Relaxed surfaces of Nb3Ag (C2/m)

Miller indices refer to the conventional cell with roughly a = 4.5 Å, b = 3.3 Å, c = 56.5 Å, beta = 91.0°. A slab's termination, or an adsorbate's site, needn't be the most stable one. Unless it was free, the lattice is the bulk crystal's, which may come from another functional.

A (001) slab with O added as an adsorbate (24 Ag, 72 Nb and 1 O atoms), relaxed in r2SCAN with the first 88 atoms held:
97
Lattice="5.6267 0 0 1.7097 5.3607 0 0 0 69.3001" pbc="T T F"
Ag 3.119 2.279 6.201
Ag 5.932 2.279 6.201
Ag 3.974 4.959 6.201
Ag 6.787 4.959 6.201
Ag 1.48 1.081 8.469
Ag 4.293 1.081 8.469
Ag 2.335 3.762 8.469
Ag 5.148 3.762 8.469
Nb 3.327 2.431 10.846
Nb 6.14 2.431 10.846
Nb 4.182 5.111 10.846
Nb 6.995 5.111 10.846
Nb 1.493 1.091 13.19
Nb 4.306 1.091 13.19
Nb 2.347 3.771 13.19
Nb 5.161 3.771 13.19
Nb 3.327 2.431 15.565
Nb 6.14 2.431 15.565
Nb 4.182 5.111 15.565
Nb 6.995 5.111 15.565
Nb 1.493 1.091 17.962
Nb 4.306 1.091 17.962
Nb 2.347 3.771 17.962
Nb 5.161 3.771 17.962
Nb 3.326 2.43 20.354
Nb 6.14 2.43 20.354
Nb 4.181 5.111 20.354
Nb 6.994 5.111 20.354
Nb 1.491 1.09 22.74
Nb 4.305 1.09 22.74
Nb 2.346 3.77 22.74
Nb 5.16 3.77 22.74
Nb 3.325 2.429 25.128
Nb 6.138 2.429 25.128
Nb 4.18 5.11 25.128
Nb 6.993 5.11 25.128
Nb 1.49 1.089 27.517
Nb 4.303 1.089 27.517
Nb 2.345 3.769 27.517
Nb 5.158 3.769 27.517
Nb 3.323 2.428 29.908
Nb 6.136 2.428 29.908
Nb 4.178 5.108 29.908
Nb 6.991 5.108 29.908
Nb 1.488 1.088 32.293
Nb 4.302 1.088 32.293
Nb 2.343 3.768 32.293
Nb 5.157 3.768 32.293
Nb 3.321 2.427 34.684
Nb 6.135 2.427 34.684
Nb 4.176 5.107 34.684
Nb 6.99 5.107 34.684
Nb 1.487 1.086 37.073
Nb 4.3 1.086 37.073
Nb 2.342 3.767 37.073
Nb 5.155 3.767 37.073
Nb 3.32 2.426 39.46
Nb 6.133 2.426 39.46
Nb 4.175 5.106 39.46
Nb 6.988 5.106 39.46
Nb 1.485 1.085 41.847
Nb 4.299 1.085 41.847
Nb 2.34 3.766 41.847
Nb 5.153 3.766 41.847
Nb 3.319 2.425 44.238
Nb 6.132 2.425 44.238
Nb 4.174 5.105 44.238
Nb 6.987 5.105 44.238
Nb 1.485 1.085 46.635
Nb 4.298 1.085 46.635
Nb 2.339 3.765 46.635
Nb 5.153 3.765 46.635
Nb 3.319 2.425 49.01
Nb 6.132 2.425 49.01
Nb 4.174 5.105 49.01
Nb 6.987 5.105 49.01
Nb 1.485 1.085 51.354
Nb 4.298 1.085 51.354
Nb 2.339 3.765 51.354
Nb 5.153 3.765 51.354
Ag 3.337 2.438 53.745
Ag 6.15 2.438 53.745
Ag 4.192 5.119 53.745
Ag 7.005 5.118 53.745
Ag 1.735 1.268 56.061
Ag 4.549 1.268 56.061
Ag 2.59 3.948 56.061
Ag 5.404 3.948 56.061
Ag 3.774 2.758 58.334
Ag 3.086 0.047 58.39
Ag 0.279 0.204 58.367
Ag 0.982 2.926 58.39
Ag 2.194 1.603 60.618
Ag 4.967 1.969 60.699
Ag 3.385 4.134 60.699
Ag 6.162 4.502 60.758
O 0.534 0.39 61.516

A (001) slab with O added as an adsorbate (24 Ag, 72 Nb and 1 O atoms), relaxed in r2SCAN with the first 88 atoms held:
97
Lattice="5.6267 0 0 1.7097 5.3607 0 0 0 69.3001" pbc="T T F"
Ag 2.209 1.614 6.167
Ag 5.023 1.614 6.167
Ag 3.064 4.295 6.167
Ag 5.878 4.295 6.167
Ag 0.144 0.105 8.443
Ag 2.958 0.105 8.443
Ag 0.999 2.786 8.443
Ag 3.812 2.786 8.443
Ag 1.735 1.268 10.739
Ag 4.549 1.268 10.739
Ag 2.59 3.948 10.739
Ag 5.404 3.948 10.739
Ag 3.337 2.438 13.055
Ag 6.15 2.438 13.055
Ag 4.192 5.119 13.055
Ag 7.005 5.118 13.055
Nb 1.485 1.085 15.446
Nb 4.298 1.085 15.446
Nb 2.339 3.765 15.446
Nb 5.153 3.765 15.446
Nb 3.319 2.425 17.79
Nb 6.132 2.425 17.79
Nb 4.174 5.105 17.79
Nb 6.987 5.105 17.79
Nb 1.485 1.085 20.165
Nb 4.298 1.085 20.165
Nb 2.339 3.765 20.165
Nb 5.153 3.765 20.165
Nb 3.319 2.425 22.562
Nb 6.132 2.425 22.562
Nb 4.174 5.105 22.562
Nb 6.987 5.105 22.562
Nb 1.485 1.085 24.953
Nb 4.299 1.085 24.953
Nb 2.34 3.766 24.953
Nb 5.153 3.766 24.953
Nb 3.32 2.426 27.34
Nb 6.133 2.426 27.34
Nb 4.175 5.106 27.34
Nb 6.988 5.106 27.34
Nb 1.487 1.086 29.727
Nb 4.3 1.086 29.727
Nb 2.342 3.767 29.727
Nb 5.155 3.767 29.727
Nb 3.321 2.427 32.116
Nb 6.135 2.427 32.116
Nb 4.176 5.107 32.116
Nb 6.99 5.107 32.116
Nb 1.488 1.088 34.507
Nb 4.302 1.088 34.507
Nb 2.343 3.768 34.507
Nb 5.157 3.768 34.507
Nb 3.323 2.428 36.892
Nb 6.136 2.428 36.892
Nb 4.178 5.108 36.892
Nb 6.991 5.108 36.892
Nb 1.49 1.089 39.283
Nb 4.303 1.089 39.283
Nb 2.345 3.769 39.283
Nb 5.158 3.769 39.283
Nb 3.325 2.429 41.672
Nb 6.138 2.429 41.672
Nb 4.18 5.11 41.672
Nb 6.993 5.11 41.672
Nb 1.491 1.09 44.06
Nb 4.305 1.09 44.06
Nb 2.346 3.77 44.06
Nb 5.16 3.77 44.06
Nb 3.326 2.43 46.446
Nb 6.14 2.43 46.446
Nb 4.181 5.111 46.446
Nb 6.994 5.111 46.446
Nb 1.493 1.091 48.838
Nb 4.306 1.091 48.838
Nb 2.347 3.771 48.838
Nb 5.161 3.771 48.838
Nb 3.327 2.431 51.235
Nb 6.14 2.431 51.235
Nb 4.182 5.111 51.235
Nb 6.995 5.111 51.235
Nb 1.493 1.091 53.61
Nb 4.306 1.091 53.61
Nb 2.347 3.771 53.61
Nb 5.161 3.771 53.61
Nb 3.327 2.431 55.954
Nb 6.14 2.431 55.954
Nb 4.182 5.111 55.954
Nb 6.995 5.111 55.954
Ag 1.55 1.132 58.341
Ag 5.095 3.723 58.31
Ag 4.356 1.026 58.354
Ag 2.301 3.838 58.354
Ag 3.487 2.548 60.633
Ag 0.103 0.075 60.714
Ag 6.251 2.911 60.677
Ag 4.673 5.071 60.677
O 1.813 1.324 61.47

A (001) slab (24 Ag and 72 Nb atoms), relaxed in r2SCAN with the first 88 atoms held:
96
Lattice="5.6267 0 0 1.7097 5.3607 0 0 0 69.3001" pbc="T T F"
Ag 3.119 2.279 6.201
Ag 5.932 2.279 6.201
Ag 3.974 4.959 6.201
Ag 6.787 4.959 6.201
Ag 1.48 1.081 8.469
Ag 4.293 1.081 8.469
Ag 2.335 3.762 8.469
Ag 5.148 3.762 8.469
Nb 3.327 2.431 10.846
Nb 6.14 2.431 10.846
Nb 4.182 5.111 10.846
Nb 6.995 5.111 10.846
Nb 1.493 1.091 13.19
Nb 4.306 1.091 13.19
Nb 2.347 3.771 13.19
Nb 5.161 3.771 13.19
Nb 3.327 2.431 15.565
Nb 6.14 2.431 15.565
Nb 4.182 5.111 15.565
Nb 6.995 5.111 15.565
Nb 1.493 1.091 17.962
Nb 4.306 1.091 17.962
Nb 2.347 3.771 17.962
Nb 5.161 3.771 17.962
Nb 3.326 2.43 20.354
Nb 6.14 2.43 20.354
Nb 4.181 5.111 20.354
Nb 6.994 5.111 20.354
Nb 1.491 1.09 22.74
Nb 4.305 1.09 22.74
Nb 2.346 3.77 22.74
Nb 5.16 3.77 22.74
Nb 3.325 2.429 25.128
Nb 6.138 2.429 25.128
Nb 4.18 5.11 25.128
Nb 6.993 5.11 25.128
Nb 1.49 1.089 27.517
Nb 4.303 1.089 27.517
Nb 2.345 3.769 27.517
Nb 5.158 3.769 27.517
Nb 3.323 2.428 29.908
Nb 6.136 2.428 29.908
Nb 4.178 5.108 29.908
Nb 6.991 5.108 29.908
Nb 1.488 1.088 32.293
Nb 4.302 1.088 32.293
Nb 2.343 3.768 32.293
Nb 5.157 3.768 32.293
Nb 3.321 2.427 34.684
Nb 6.135 2.427 34.684
Nb 4.176 5.107 34.684
Nb 6.99 5.107 34.684
Nb 1.487 1.086 37.073
Nb 4.3 1.086 37.073
Nb 2.342 3.767 37.073
Nb 5.155 3.767 37.073
Nb 3.32 2.426 39.46
Nb 6.133 2.426 39.46
Nb 4.175 5.106 39.46
Nb 6.988 5.106 39.46
Nb 1.485 1.085 41.847
Nb 4.299 1.085 41.847
Nb 2.34 3.766 41.847
Nb 5.153 3.766 41.847
Nb 3.319 2.425 44.238
Nb 6.132 2.425 44.238
Nb 4.174 5.105 44.238
Nb 6.987 5.105 44.238
Nb 1.485 1.085 46.635
Nb 4.298 1.085 46.635
Nb 2.339 3.765 46.635
Nb 5.153 3.765 46.635
Nb 3.319 2.425 49.01
Nb 6.132 2.425 49.01
Nb 4.174 5.105 49.01
Nb 6.987 5.105 49.01
Nb 1.485 1.085 51.354
Nb 4.298 1.085 51.354
Nb 2.339 3.765 51.354
Nb 5.153 3.765 51.354
Ag 3.337 2.438 53.745
Ag 6.15 2.438 53.745
Ag 4.192 5.119 53.745
Ag 7.005 5.118 53.745
Ag 1.735 1.268 56.061
Ag 4.549 1.268 56.061
Ag 2.59 3.948 56.061
Ag 5.404 3.948 56.061
Ag 3.839 2.805 58.335
Ag 3.043 0.112 58.369
Ag 0.236 0.173 58.403
Ag 1.032 2.865 58.369
Ag 2.222 1.623 60.627
Ag 5.037 1.736 60.657
Ag 3.185 4.271 60.657
Ag 6 4.384 60.682
